Relaxed structures: Fm-3m PbS(100) on I41/amd ScVO4(110)

5 cells of PbS(100) on 3 of ScVO4(110), with [001] along [001]; the film is strained by +2.9% and −3.3% in the plane and +0.3% along its normal. The learned potential PET-MAD placed the film on the substrate, for up to three pairs of terminations. DFT then relaxed up to 6 Å on each side of the interface, with the rest of the substrate held and the rest of the film rigid, and the same atoms of each slab alone.

The interface (96 O, 40 Pb, 40 S, 24 Sc and 24 V atoms), relaxed in r2SCAN+rVV10:
224
Lattice="3.2922 5.1561 0 -13.7592 5.1561 0 0 0 56" pbc="T T F"
O -1.333 1.105 6.943
O -6.718 4.062 6.94
O -1.034 4.062 6.94
O -9.409 6.261 6.943
O -3.725 6.261 6.943
O -9.11 9.218 6.94
V -6.876 2.584 7.778
V -1.192 2.584 7.778
V -9.268 7.74 7.778
Sc -10.915 5.165 8.036
Sc -5.231 5.165 8.036
Sc 0.453 5.165 8.036
O -2.611 2.284 8.748
O -10.687 7.44 8.748
O -5.003 7.44 8.748
O -5.472 2.877 8.765
O 0.211 2.877 8.765
O -7.864 8.033 8.765
O -9.465 4.738 9.401
O -3.781 4.738 9.401
O 1.903 4.738 9.401
O -12.368 5.58 9.399
O -6.685 5.58 9.399
O -1.001 5.58 9.399
Sc -4.035 2.58 10.248
Sc 1.649 2.58 10.248
Sc -6.427 7.736 10.248
V 0.002 0.001 10.304
V -8.073 5.157 10.304
V -2.39 5.157 10.304
O -0.193 1.397 11.231
O -7.876 3.754 11.221
O -2.193 3.754 11.221
O -8.269 6.553 11.231
O -2.585 6.553 11.231
O -10.268 8.91 11.221
O -3.025 1.418 11.76
O -5.047 3.737 11.763
O 0.637 3.737 11.763
O -11.101 6.574 11.76
O -5.417 6.574 11.76
O -7.439 8.893 11.763
Sc -6.88 2.578 12.688
Sc -1.196 2.578 12.688
V -10.917 5.156 12.688
V -5.234 5.156 12.688
V 0.45 5.156 12.688
Sc -9.271 7.734 12.688
O -12.285 4.733 13.613
O -6.602 4.733 13.613
O -0.918 4.733 13.613
O -9.549 5.579 13.613
O -3.865 5.579 13.613
O 1.818 5.579 13.613
O -5.406 2.155 14.158
O 0.278 2.155 14.158
O -2.67 3.001 14.158
O -7.797 7.311 14.158
O -10.745 8.157 14.158
O -5.061 8.157 14.158
Sc 0 0 15.083
V -4.038 2.578 15.083
V 1.646 2.578 15.083
Sc -8.075 5.156 15.083
Sc -2.392 5.156 15.083
V -6.429 7.734 15.083
O -9.913 3.997 16.009
O -4.229 3.997 16.009
O 1.454 3.997 16.009
O -11.921 6.315 16.009
O -6.237 6.315 16.009
O -0.554 6.315 16.009
O -1.004 1.159 16.553
O -7.071 3.997 16.553
O -1.388 3.997 16.553
O -9.079 6.315 16.553
O -3.396 6.315 16.553
O -9.463 9.153 16.553
V -6.88 2.578 17.478
V -1.196 2.578 17.478
Sc -10.917 5.156 17.478
Sc -5.234 5.156 17.478
Sc 0.45 5.156 17.478
V -9.271 7.734 17.478
O -2.564 2.155 18.404
O -5.512 3.001 18.404
O 0.172 3.001 18.404
O -10.639 7.311 18.404
O -4.955 7.311 18.404
O -7.903 8.157 18.404
O -9.443 4.733 18.948
O -3.76 4.733 18.948
O 1.924 4.733 18.948
O -12.391 5.579 18.948
O -6.707 5.579 18.948
O -1.024 5.579 18.948
V 0 0 19.874
Sc -4.038 2.578 19.874
Sc 1.646 2.578 19.874
V -8.075 5.156 19.874
V -2.392 5.156 19.874
Sc -6.429 7.734 19.874
O -0.172 1.419 20.816
O -7.913 3.727 20.794
O -2.211 3.737 20.814
O -8.244 6.58 20.797
O -2.582 6.578 20.796
O -10.288 8.884 20.787
O -3.048 1.409 21.349
O -5.061 3.795 21.267
O 0.661 3.758 21.346
O -11.064 6.525 21.311
O -7.448 8.936 21.32
O -5.434 6.569 21.364
Sc -9.263 7.738 22.223
Sc -3.623 7.726 22.244
Sc -1.195 2.581 22.293
V -5.254 5.14 22.261
V -10.902 5.156 22.288
V 0.452 5.161 22.27
O -6.677 4.731 23.114
O -0.964 4.716 23.143
O 1.862 5.61 23.149
O -12.336 4.77 23.17
O -9.489 5.523 23.204
O -3.848 5.562 23.179
O -5.352 2.431 23.616
O -10.77 7.873 23.645
O -7.782 7.568 23.667
O 0.231 2.373 23.889
O -2.611 2.804 23.913
O -4.969 7.992 23.861
Sc 0.12 0.319 24.538
Sc -2.509 4.873 24.522
Sc -8.131 4.887 24.584
V -6.47 7.598 24.711
V -4.132 2.442 24.757
V 1.74 2.751 24.751
O -6.692 6.113 25.537
O -4.101 3.919 25.608
O 2.094 4.25 25.558
O -1.202 6.096 25.57
O -12.079 6.456 25.642
O -9.686 3.867 25.652
Pb -5.584 4.039 28.136
Pb -1.027 0.509 28.245
Pb -10.76 6.72 28.201
Pb -1.581 5.055 28.258
S -8.26 5.229 28.301
S -4.099 6.41 28.258
Pb -6.5 8.021 28.279
S -8.978 9.49 28.312
S -3.361 2.227 28.384
S 0.726 3.321 28.369
S -5.713 3.898 31.029
S -0.95 0.671 31.065
Pb -3.325 2.319 31.132
Pb 0.696 3.244 31.123
S -1.678 4.888 31.1
Pb -8.186 5.352 31.094
Pb -4.084 6.45 31.084
S -10.647 6.847 31.072
S -6.544 7.938 31.143
Pb -9.002 9.428 31.11
Pb -0.921 0.719 34.163
S -3.344 2.266 34.163
S 0.725 3.297 34.163
Pb -5.767 3.813 34.163
Pb -1.698 4.844 34.163
S -8.189 5.36 34.163
S -4.121 6.391 34.163
Pb -10.612 6.907 34.163
Pb -6.543 7.938 34.163
S -8.966 9.485 34.163
S -0.921 0.719 37.144
Pb -3.344 2.266 37.144
Pb 0.725 3.297 37.144
S -5.767 3.813 37.144
S -1.698 4.844 37.144
Pb -8.189 5.36 37.144
Pb -4.121 6.391 37.144
S -10.612 6.907 37.144
S -6.543 7.938 37.144
Pb -8.966 9.485 37.144
Pb -0.921 0.719 40.126
S -3.344 2.266 40.126
S 0.725 3.297 40.126
Pb -5.767 3.813 40.126
Pb -1.698 4.844 40.126
S -8.189 5.36 40.126
S -4.121 6.391 40.126
Pb -10.612 6.907 40.126
Pb -6.543 7.938 40.126
S -8.966 9.485 40.126
S -0.921 0.719 43.107
Pb -3.344 2.266 43.107
Pb 0.725 3.297 43.107
S -5.767 3.813 43.107
S -1.698 4.844 43.107
Pb -8.189 5.36 43.107
Pb -4.121 6.391 43.107
S -10.612 6.907 43.107
S -6.543 7.938 43.107
Pb -8.966 9.485 43.107
Pb -0.921 0.713 46.213
Pb -5.766 3.807 46.213
Pb -1.698 4.838 46.213
Pb -10.611 6.901 46.213
Pb -6.543 7.932 46.213
S -3.345 2.255 46.261
S 0.724 3.287 46.261
S -8.19 5.349 46.261
S -4.121 6.38 46.261
S -8.967 9.474 46.261
S -0.92 0.711 48.99
Pb -3.343 2.257 49.041
Pb 0.726 3.288 49.041
S -5.765 3.805 48.99
S -1.697 4.836 48.99
Pb -8.188 5.35 49.041
Pb -4.119 6.382 49.041
S -10.611 6.899 48.99
S -6.542 7.93 48.99
Pb -8.964 9.475 49.041

The strained slab of Fm-3m PbS(100) alone (40 Pb and 40 S atoms), relaxed in r2SCAN+rVV10:
80
Lattice="3.2922 5.1561 0 -13.7592 5.1561 0 0 0 34.56" pbc="T T F"
Pb -0.865 0.784 6.877
S -3.259 2.396 6.936
S 0.648 3.16 6.934
Pb -5.814 3.722 6.871
Pb -1.743 4.749 6.87
S -8.105 5.467 6.933
S -4.041 6.498 6.933
Pb -10.659 6.81 6.87
Pb -6.581 7.843 6.871
S -8.866 9.601 6.933
S -0.921 0.692 9.665
Pb -3.322 2.279 9.717
Pb 0.736 3.292 9.713
S -5.736 3.833 9.665
S -1.669 4.863 9.662
Pb -8.163 5.374 9.717
Pb -4.093 6.411 9.716
S -10.585 6.921 9.665
S -6.511 7.966 9.663
Pb -8.941 9.501 9.715
Pb -0.905 0.73 12.812
S -3.328 2.277 12.812
S 0.741 3.309 12.812
Pb -5.75 3.824 12.812
Pb -1.681 4.855 12.812
S -8.173 5.371 12.812
S -4.104 6.402 12.812
Pb -10.595 6.918 12.812
Pb -6.527 7.949 12.812
S -8.949 9.496 12.812
S -0.905 0.73 15.793
Pb -3.328 2.277 15.793
Pb 0.741 3.309 15.793
S -5.75 3.824 15.793
S -1.681 4.855 15.793
Pb -8.173 5.371 15.793
Pb -4.104 6.402 15.793
S -10.595 6.918 15.793
S -6.527 7.949 15.793
Pb -8.949 9.496 15.793
Pb -0.905 0.73 18.774
S -3.328 2.277 18.774
S 0.741 3.309 18.774
Pb -5.75 3.824 18.774
Pb -1.681 4.855 18.774
S -8.173 5.371 18.774
S -4.104 6.402 18.774
Pb -10.595 6.918 18.774
Pb -6.527 7.949 18.774
S -8.949 9.496 18.774
S -0.905 0.73 21.755
Pb -3.328 2.277 21.755
Pb 0.741 3.309 21.755
S -5.75 3.824 21.755
S -1.681 4.855 21.755
Pb -8.173 5.371 21.755
Pb -4.104 6.402 21.755
S -10.595 6.918 21.755
S -6.527 7.949 21.755
Pb -8.949 9.496 21.755
Pb -0.905 0.725 24.862
S -3.328 2.267 24.91
S 0.741 3.298 24.91
Pb -5.75 3.818 24.862
Pb -1.681 4.849 24.862
S -8.174 5.36 24.91
S -4.105 6.392 24.91
Pb -10.595 6.912 24.862
Pb -6.526 7.943 24.862
S -8.95 9.485 24.91
S -0.904 0.723 27.639
S -5.749 3.816 27.639
S -1.68 4.847 27.639
S -10.594 6.91 27.639
S -6.525 7.941 27.639
Pb -3.326 2.268 27.69
Pb 0.743 3.299 27.69
Pb -8.171 5.362 27.69
Pb -4.103 6.393 27.69
Pb -8.948 9.487 27.69
